Relaxed surfaces of ThSn2O6 (C2/m)

Miller indices refer to the conventional cell with roughly a = 10.1 Å, b = 4.0 Å, c = 7.2 Å, beta = 118.5°. A slab's termination, or an adsorbate's site, needn't be the most stable one. Unless it was free, the lattice is the bulk crystal's, which may come from another functional.

A (10-1) slab (18 O, 6 Sn and 3 Th atoms), relaxed in r2SCAN:
27
Lattice="3.9565 0 0 0 9.2723 0 0 0 25.1729" pbc="T T F"
O 0 1.11 7.801
O 1.978 7.88 8.229
Sn 0 8.568 8.613
O 0 4.231 8.689
Th 1.978 5.52 9.167
Sn 0 2.302 9.408
O 0 6.73 9.479
O 1.978 2.751 9.868
O 0 0.373 10.321
O 1.978 5.136 11.388
O 0 2.831 11.566
Sn 1.978 3.131 11.993
O 1.978 7.959 12.345
Th 0 0 12.586
O 1.978 1.314 12.828
Sn 1.978 6.141 13.18
O 0 6.441 13.607
O 1.978 4.136 13.785
O 0 8.899 14.852
O 1.978 6.521 15.305
O 0 2.542 15.694
Sn 0 6.97 15.765
Th 1.978 3.752 16.006
O 0 5.041 16.484
Sn 0 0.705 16.56
O 1.978 1.392 16.944
O 0 8.163 17.372

A (20-1) slab (18 O, 6 Sn and 3 Th atoms), relaxed in r2SCAN:
27
Lattice="3.9565 0 0 1.9782 6.479 0 0 0 29.3109" pbc="T T F"
O 3.956 4.137 7.845
O 1.978 1.477 8.401
Sn 3.956 5.971 8.433
O 1.978 6.221 8.893
Th 3.956 2.504 9.396
O 1.978 3.454 10.346
O 3.956 5.369 10.437
Sn 1.978 5.41 10.914
O 3.956 0.995 11.312
O 1.978 5.373 12.913
Sn 3.956 0.945 13.344
O 3.956 2.921 13.696
O 1.978 1.025 13.922
Th 1.978 3.83 14.655
O 3.956 0.156 15.389
O 3.956 4.739 15.615
Sn 1.978 0.236 15.967
O 1.978 2.287 16.398
O 1.978 0.185 17.998
Sn 1.978 2.25 18.397
O 3.956 2.29 18.873
O 1.978 4.206 18.964
Th 3.956 5.156 19.915
O 1.978 1.438 20.417
Sn 3.956 1.689 20.878
O 1.978 6.182 20.91
O 3.956 3.523 21.466
